Relaxed surfaces of ScMn2Pt9 (P4/mmm)

Miller indices refer to the conventional cell with roughly a = 4.0 Å, c = 11.9 Å. A slab's termination, or an adsorbate's site, needn't be the most stable one. Unless it was free, the lattice is the bulk crystal's, which may come from another functional.

A (113) slab (10 Mn, 45 Pt and 5 Sc atoms, net moment 48.7 μB), relaxed in r2SCAN:
60
Lattice="5.563 0 0 2.7815 14.4544 0 0 0 24.0358" pbc="T T F"
Sc 5.563 9.637 7.407
Pt 2.782 -0.001 7.533
Mn 5.563 0.034 7.491
Pt 1.378 2.411 7.534
Pt 4.185 2.411 7.534
Mn 2.782 4.777 7.456
Pt 5.563 4.783 7.527
Pt 1.412 7.194 7.454
Pt 4.151 7.194 7.454
Pt 2.782 9.617 7.452
Pt 4.183 12.094 7.529
Pt 6.943 12.094 7.529
Mn 5.563 3.18 9.73
Sc 2.782 8.029 9.669
Pt 5.563 8.034 9.727
Mn 5.563 12.874 9.732
Pt 1.389 0.798 9.791
Pt 4.174 0.798 9.791
Pt 2.782 3.197 9.792
Pt 1.39 5.583 9.764
Pt 4.173 5.583 9.764
Pt 4.178 10.469 9.756
Pt 6.948 10.469 9.756
Pt 2.782 12.856 9.791
Mn 2.782 1.584 12.022
Pt 5.563 1.598 12.027
Pt 1.393 3.984 12.029
Pt 4.17 3.984 12.029
Pt 2.782 6.426 12.018
Sc 5.563 6.426 12.018
Pt 4.17 8.867 12.007
Pt 6.956 8.867 12.007
Mn 2.782 11.267 12.014
Pt 5.563 11.253 12.009
Pt 4.172 13.653 12.018
Pt 6.954 13.653 12.018
Pt 2.782 9.654 14.244
Pt 4.174 12.053 14.244
Pt 6.952 12.053 14.244
Pt 5.563 14.45 14.244
Pt 1.385 2.382 14.279
Pt 4.178 2.382 14.279
Pt 5.563 4.817 14.308
Pt 4.173 7.268 14.272
Pt 6.953 7.268 14.272
Mn 5.563 9.672 14.306
Mn 2.782 14.432 14.304
Sc 2.782 4.822 14.366
Pt 1.38 0.757 16.507
Pt 4.183 0.757 16.507
Pt 5.563 8.069 16.509
Pt 4.185 10.44 16.502
Pt 6.941 10.44 16.502
Mn 5.563 12.817 16.545
Pt 2.782 12.853 16.503
Pt 2.782 3.234 16.584
Sc 5.563 3.214 16.629
Pt 1.412 5.657 16.582
Pt 4.151 5.657 16.582
Mn 2.782 8.074 16.58

A (112) slab (10 Mn, 45 Pt and 5 Sc atoms, net moment 47.3 μB), relaxed in r2SCAN with the first 24 atoms held:
60
Lattice="5.563 0 0 0 13.0478 0 0 0 27.0797" pbc="T T F"
Pt 1.391 4.745 11.224
Pt 4.172 4.745 11.224
Pt 0 2.389 11.651
Mn 2.782 2.407 11.66
Pt 1.391 0.04 12.082
Pt 4.172 0.04 12.082
Sc 0 10.676 12.482
Pt 2.782 10.676 12.482
Pt 1.391 8.264 12.883
Pt 4.172 8.264 12.883
Pt 0 5.915 13.313
Mn 2.782 5.897 13.305
Pt 1.391 3.559 13.74
Pt 4.172 3.559 13.74
Mn 0 1.221 14.176
Pt 2.782 1.203 14.167
Pt 1.391 11.902 14.598
Pt 4.172 11.902 14.598
Pt 0 9.49 14.998
Sc 2.782 9.49 14.998
Pt 1.391 7.078 15.399
Pt 4.172 7.078 15.399
Mn 0 4.711 15.821
Pt 2.782 4.729 15.829
Sc 0 12.997 7.525
Pt 2.782 12.929 7.612
Pt 1.401 10.604 7.875
Pt 4.162 10.604 7.875
Pt 0 8.275 8.322
Mn 2.782 8.254 8.259
Pt 1.378 5.962 8.728
Pt 4.185 5.962 8.728
Mn 0 3.631 9.102
Pt 2.782 3.608 9.131
Pt 1.378 1.331 9.45
Pt 4.185 1.331 9.45
Pt 0 11.917 9.96
Sc 2.782 11.865 9.966
Pt 1.387 9.46 10.402
Pt 4.176 9.46 10.402
Mn 0 7.074 10.768
Pt 2.782 7.109 10.823
Pt 1.391 2.387 16.221
Pt 4.172 2.387 16.221
Pt 0 0.03 16.646
Mn 2.782 0.063 16.69
Pt 1.394 10.707 17.056
Pt 4.169 10.707 17.056
Pt 2.782 8.225 17.59
Sc 0 8.274 17.613
Pt 1.376 5.84 17.9
Pt 4.187 5.84 17.9
Pt 0 3.565 18.304
Mn 2.782 3.548 18.377
Pt 1.4 1.238 18.728
Pt 4.163 1.238 18.728
Pt 2.782 12.02 19.125
Mn 0 11.986 19.196
Pt 1.37 9.709 19.516
Pt 4.193 9.709 19.516

A (001) slab (2 Mn, 9 Pt and 1 Sc atoms, net moment 9.6 μB), relaxed in r2SCAN with the first 4 atoms held:
12
Lattice="3.9336 0 0 0 3.9336 0 0 0 24.7617" pbc="T T F"
Mn 0 0 11.328
Pt 1.967 1.967 11.348
Pt 1.967 0 13.289
Pt 0 1.967 13.289
Mn 0 0 7.469
Pt 1.967 1.967 7.492
Pt 1.967 0 9.403
Pt 0 1.967 9.403
Sc 0 0 15.34
Pt 1.967 1.967 15.289
Pt 1.967 0 17.233
Pt 0 1.967 17.233

A (111) slab (8 Mn, 36 Pt and 4 Sc atoms, net moment 38.7 μB), relaxed in r2SCAN:
48
Lattice="5.563 0 0 2.7815 12.1258 0 0 0 24.8443" pbc="T T F"
Pt 1.411 1.57 7.581
Pt 4.152 1.57 7.581
Pt 2.782 7.566 7.645
Mn 5.563 7.575 7.552
Pt 2.782 11.434 8.341
Sc 5.563 11.481 8.333
Pt 1.397 5.419 8.401
Pt 4.166 5.419 8.401
Mn 2.782 3.228 9.199
Pt 4.183 9.253 9.175
Pt 6.943 9.253 9.175
Pt 5.563 3.244 9.261
Pt 1.392 1.012 10.199
Pt 4.171 1.012 10.199
Mn 2.782 6.989 10.194
Pt 5.563 7.041 10.193
Sc 2.782 10.844 11.022
Pt 5.563 10.84 11.05
Pt 1.389 4.781 11.086
Pt 4.174 4.781 11.086
Pt 2.782 2.57 11.98
Mn 5.563 2.591 11.972
Pt 4.182 8.593 11.988
Pt 6.944 8.593 11.988
Pt 1.381 0.343 12.857
Pt 4.182 0.343 12.857
Mn 5.563 6.344 12.872
Pt 2.782 6.365 12.864
Pt 1.389 4.155 13.758
Pt 4.174 4.155 13.758
Pt 2.782 10.222 13.795
Sc 5.563 10.217 13.822
Pt 4.171 7.923 14.646
Pt 6.955 7.923 14.646
Mn 2.782 1.947 14.651
Pt 5.563 1.894 14.651
Mn 2.782 5.707 15.645
Pt 5.563 5.692 15.584
Pt 4.162 11.808 15.669
Pt 6.964 11.808 15.669
Pt 1.397 3.516 16.443
Pt 4.166 3.516 16.443
Sc 2.782 9.58 16.511
Pt 5.563 9.627 16.503
Pt 2.782 1.369 17.199
Mn 5.563 1.361 17.292
Pt 4.152 7.365 17.263
Pt 6.974 7.365 17.263
